Relaxed structures: P63/mmc BN(0001) on I-42d CuAlS2(101)

12 cells of BN(0001) on 2 of CuAlS2(101), with [5-4-10] along [11-1]; the film is strained by −1.2% and −3.9% in the plane and −1.5% along its normal. The learned potential PET-MAD placed the film on the substrate, for up to three pairs of terminations. DFT then relaxed up to 6 Å on each side of the interface, with the rest of the substrate held and the rest of the film rigid, and the same atoms of each slab alone.

The strained slab of P63/mmc BN(0001) alone (72 B and 72 N atoms), relaxed in r2SCAN+rVV10:
144
Lattice="-2.6386 5.8518 0 -7.9158 -5.8518 0 0 0 30.24" pbc="T T F"
N -4.909 3.179 6.825
B -3.078 -1.525 6.86
N -2.485 -0.232 6.86
N -4.694 0.738 6.858
B -3.294 0.915 6.872
B -5.498 1.888 6.909
B -3.513 3.353 6.941
N -4.475 -1.7 6.951
B -5.278 -0.55 7.004
B -1.098 -0.061 7.047
N -2.705 2.206 6.955
B -5.055 -2.987 7.12
N -6.888 1.716 7.077
N -2.931 4.642 7.084
N -8.433 -4.625 7.212
N -6.664 -0.72 7.206
B -7.471 0.428 7.227
B -1.321 2.376 7.164
B -7.036 -4.45 7.308
N -6.444 -3.157 7.3
N -8.653 -2.187 7.305
B -7.253 -2.011 7.296
B -9.458 -1.038 7.26
N -8.867 0.254 7.337
N -3.106 -1.464 10.268
B -2.519 -0.172 10.303
B -4.72 0.803 10.308
N -3.324 0.976 10.274
N -5.526 1.95 10.307
B -4.938 3.241 10.286
N -3.542 3.413 10.322
B -4.499 -1.635 10.358
N -5.304 -0.488 10.377
N -1.126 0 10.395
B -6.917 1.778 10.423
B -2.738 2.265 10.352
B -2.96 4.704 10.418
B -8.458 -4.562 10.482
B -6.477 -3.097 10.529
N -5.082 -2.925 10.452
B -8.678 -2.123 10.528
N -7.282 -1.95 10.549
N -9.484 -0.976 10.527
B -6.696 -0.659 10.485
B -8.897 0.315 10.544
N -7.501 0.488 10.513
N -1.347 2.437 10.472
N -7.064 -4.389 10.554
N -8.461 -4.568 13.709
B -7.067 -4.396 13.709
N -6.482 -3.105 13.709
B -5.088 -2.933 13.709
N -8.681 -2.13 13.709
B -7.287 -1.957 13.709
N -4.503 -1.642 13.709
B -3.109 -1.47 13.709
B -9.486 -0.982 13.709
N -6.702 -0.667 13.709
B -5.308 -0.494 13.709
N -2.524 -0.179 13.709
B -1.13 -0.007 13.709
N -8.901 0.308 13.709
B -7.507 0.481 13.709
N -4.723 0.796 13.709
B -3.329 0.968 13.709
N -6.922 1.771 13.709
B -5.528 1.944 13.709
N -2.744 2.259 13.709
B -1.35 2.432 13.709
N -4.943 3.234 13.709
B -3.549 3.407 13.709
N -2.964 4.697 13.709
B -8.466 -4.566 16.896
N -7.072 -4.394 16.897
B -6.487 -3.103 16.896
N -5.093 -2.931 16.897
B -8.686 -2.128 16.896
N -7.291 -1.956 16.897
B -4.508 -1.641 16.896
N -3.114 -1.468 16.897
N -9.49 -0.981 16.897
B -6.707 -0.665 16.896
N -5.312 -0.493 16.897
B -2.529 -0.177 16.896
N -1.135 -0.005 16.897
B -8.906 0.31 16.896
N -7.511 0.482 16.897
B -4.728 0.798 16.896
N -3.334 0.97 16.897
B -6.927 1.773 16.896
N -5.532 1.945 16.897
B -2.749 2.261 16.896
N -1.355 2.433 16.897
B -4.948 3.236 16.896
N -3.553 3.408 16.897
B -2.969 4.699 16.896
N -8.459 -4.604 20.171
B -7.064 -4.432 20.171
N -6.48 -3.141 20.171
B -5.085 -2.969 20.171
N -8.679 -2.166 20.171
B -7.284 -1.993 20.171
N -4.501 -1.678 20.171
B -3.106 -1.506 20.171
B -9.483 -1.018 20.171
N -6.7 -0.703 20.171
B -5.305 -0.53 20.171
N -2.522 -0.215 20.171
B -1.127 -0.043 20.171
N -8.899 0.273 20.171
B -7.504 0.445 20.171
N -4.721 0.76 20.171
B -3.326 0.933 20.171
N -6.92 1.736 20.171
B -5.525 1.908 20.171
N -2.742 2.223 20.171
B -1.347 2.395 20.171
N -4.941 3.199 20.171
B -3.546 3.371 20.171
N -2.962 4.662 20.171
B -8.444 -4.551 23.454
N -7.05 -4.379 23.451
B -6.465 -3.088 23.454
N -5.071 -2.916 23.451
B -8.664 -2.113 23.454
N -7.269 -1.941 23.451
B -4.486 -1.625 23.454
N -3.092 -1.453 23.451
N -9.468 -0.965 23.451
B -6.685 -0.65 23.454
N -5.29 -0.478 23.451
B -2.507 -0.162 23.454
N -1.113 0.01 23.451
B -8.884 0.325 23.454
N -7.489 0.498 23.451
B -4.706 0.813 23.454
N -3.312 0.985 23.451
B -6.905 1.788 23.454
N -5.51 1.961 23.451
B -2.727 2.276 23.454
N -1.333 2.448 23.451
B -4.926 3.251 23.454
N -3.531 3.423 23.451
B -2.947 4.714 23.454

The interface (16 Al, 72 B, 16 Cu, 72 N and 32 S atoms), relaxed in r2SCAN+rVV10:
208
Lattice="-2.6386 5.8518 0 -7.9158 -5.8518 0 0 0 50.4" pbc="T T F"
S -9.568 -1.872 6.612
S -4.291 -1.872 6.612
Cu -8.013 -3.168 7.221
Cu -5.374 2.683 7.221
Cu -8.242 -0.597 7.85
Cu -2.965 -0.597 7.85
S -6.486 -4.327 8.151
S -3.848 1.525 8.151
Al -5.192 -2.464 8.554
Al -2.554 3.387 8.554
S -6.527 -0.74 9.268
S -1.249 -0.739 9.268
Al -7.925 -4.789 9.849
Al -5.286 1.062 9.849
S -6.608 2.801 10.407
S -1.331 2.801 10.407
Cu -7.917 -1.281 11.011
Cu -2.64 -1.281 11.011
S -9.27 0.474 11.606
S -3.993 0.474 11.606
Cu -5.277 -3.618 12.195
Cu -2.639 2.234 12.195
S -6.596 -1.842 12.814
S -3.958 4.01 12.814
Al -5.277 -0.097 13.372
Al -2.639 5.755 13.372
S -6.562 1.663 13.961
S -1.285 1.663 13.961
Al -7.916 -2.428 14.55
Al -5.277 3.424 14.55
S -9.235 -0.683 15.107
S -3.958 -0.683 15.107
Cu -7.916 1.093 15.727
Cu -2.639 1.093 15.727
S -6.631 -2.999 16.316
S -3.993 2.853 16.316
Cu -5.277 -1.238 16.905
Cu -2.639 4.614 16.905
S -6.597 0.538 17.525
S -1.319 0.538 17.525
Al -7.916 -3.569 18.082
Al -5.277 2.283 18.082
S -9.2 -1.809 18.671
S -3.923 -1.809 18.671
Al -7.903 -0.054 19.262
Al -2.625 -0.054 19.263
S -6.588 -4.163 19.817
S -3.948 1.689 19.817
Cu -5.279 -2.379 20.472
Cu -2.64 3.473 20.471
S -6.625 -0.601 21.03
S -1.345 -0.599 21.032
Cu -7.796 -4.767 21.692
Cu -5.154 1.076 21.69
S -9.137 -2.956 22.166
S -6.494 2.889 22.159
Al -7.903 -1.132 22.849
Al -2.623 -1.141 22.847
Al -5.664 -3.374 23.364
Al -3.018 2.472 23.385
S -9.246 0.51 23.56
S -3.963 0.504 23.558
S -6.556 -1.758 24.464
S -3.935 4.079 24.478
B -8.463 -4.244 27.385
N -7.068 -4.07 27.412
N -9.487 -0.659 27.419
N -1.132 0.316 27.412
B -8.902 0.633 27.429
N -1.354 2.757 27.379
B -6.487 -2.781 27.526
N -5.09 -2.609 27.548
B -8.681 -1.805 27.467
B -2.526 0.145 27.485
N -7.506 0.803 27.487
N -3.331 1.294 27.501
B -6.922 2.095 27.548
B -2.746 2.586 27.506
B -2.965 5.021 27.483
N -7.293 -1.636 27.603
B -4.504 -1.318 27.577
N -3.108 -1.145 27.555
B -6.705 -0.346 27.58
N -5.31 -0.171 27.609
B -4.724 1.12 27.58
N -5.528 2.269 27.608
B -4.94 3.56 27.605
N -3.544 3.733 27.629
N -8.479 -4.288 30.724
B -7.084 -4.117 30.743
N -8.7 -1.85 30.74
B -9.504 -0.702 30.745
N -8.918 0.588 30.745
B -1.368 2.711 30.746
N -6.5 -2.826 30.772
B -5.106 -2.654 30.812
B -7.305 -1.678 30.768
N -4.521 -1.363 30.834
B -3.126 -1.191 30.824
N -6.72 -0.388 30.806
B -5.326 -0.215 30.83
N -2.542 0.101 30.794
B -1.148 0.272 30.758
B -7.524 0.76 30.792
N -4.741 1.076 30.84
B -3.347 1.248 30.808
N -6.94 2.051 30.822
B -5.546 2.223 30.837
N -2.761 2.539 30.78
N -4.96 3.514 30.831
B -3.566 3.686 30.791
N -2.982 4.977 30.759
B -8.473 -4.245 34.055
N -7.079 -4.073 34.055
B -6.494 -2.782 34.055
N -5.1 -2.61 34.055
B -8.693 -1.807 34.055
N -7.299 -1.635 34.055
B -4.515 -1.32 34.055
N -3.121 -1.147 34.055
N -9.497 -0.659 34.055
B -6.714 -0.344 34.055
N -5.319 -0.172 34.055
B -2.536 0.143 34.055
N -1.142 0.316 34.055
B -8.913 0.631 34.055
N -7.518 0.804 34.055
B -4.735 1.119 34.055
N -3.341 1.291 34.055
B -6.934 2.094 34.055
N -5.539 2.267 34.055
B -2.756 2.582 34.055
N -1.362 2.754 34.055
B -4.955 3.557 34.055
N -3.561 3.729 34.055
B -2.976 5.02 34.055
N -8.468 -4.247 37.242
B -7.074 -4.075 37.241
N -6.489 -2.784 37.242
B -5.095 -2.612 37.241
N -8.688 -1.809 37.242
B -7.294 -1.636 37.241
N -4.51 -1.321 37.242
B -3.116 -1.149 37.241
B -9.493 -0.661 37.241
N -6.709 -0.346 37.242
B -5.315 -0.174 37.241
N -2.531 0.142 37.242
B -1.137 0.314 37.241
N -8.908 0.629 37.242
B -7.514 0.802 37.241
N -4.73 1.117 37.242
B -3.336 1.289 37.241
N -6.929 2.092 37.242
B -5.535 2.265 37.241
N -2.751 2.58 37.242
B -1.357 2.752 37.241
N -4.95 3.555 37.242
B -3.556 3.728 37.241
N -2.971 5.018 37.242
B -8.476 -4.21 40.516
N -7.081 -4.037 40.516
B -6.497 -2.747 40.516
N -5.102 -2.574 40.516
B -8.695 -1.771 40.516
N -7.301 -1.599 40.516
B -4.518 -1.284 40.516
N -3.123 -1.111 40.516
N -9.5 -0.624 40.516
B -6.717 -0.308 40.516
N -5.322 -0.136 40.516
B -2.539 0.179 40.516
N -1.144 0.351 40.516
B -8.915 0.667 40.516
N -7.521 0.839 40.516
B -4.738 1.155 40.516
N -3.343 1.327 40.516
B -6.936 2.13 40.516
N -5.542 2.302 40.516
B -2.759 2.618 40.516
N -1.364 2.79 40.516
B -4.957 3.593 40.516
N -3.563 3.765 40.516
B -2.979 5.056 40.516
N -8.49 -4.262 43.796
B -7.096 -4.09 43.799
N -6.511 -2.799 43.796
B -5.117 -2.627 43.799
N -8.71 -1.824 43.796
B -7.316 -1.652 43.799
N -4.532 -1.336 43.796
B -3.138 -1.164 43.799
B -9.515 -0.677 43.799
N -6.731 -0.361 43.796
B -5.337 -0.189 43.799
N -2.553 0.127 43.796
B -1.159 0.299 43.799
N -8.93 0.614 43.796
B -7.536 0.787 43.799
N -4.752 1.102 43.796
B -3.358 1.274 43.799
N -6.951 2.077 43.796
B -5.557 2.249 43.799
N -2.773 2.565 43.796
B -1.379 2.737 43.799
N -4.972 3.54 43.796
B -3.578 3.712 43.799
N -2.993 5.003 43.796
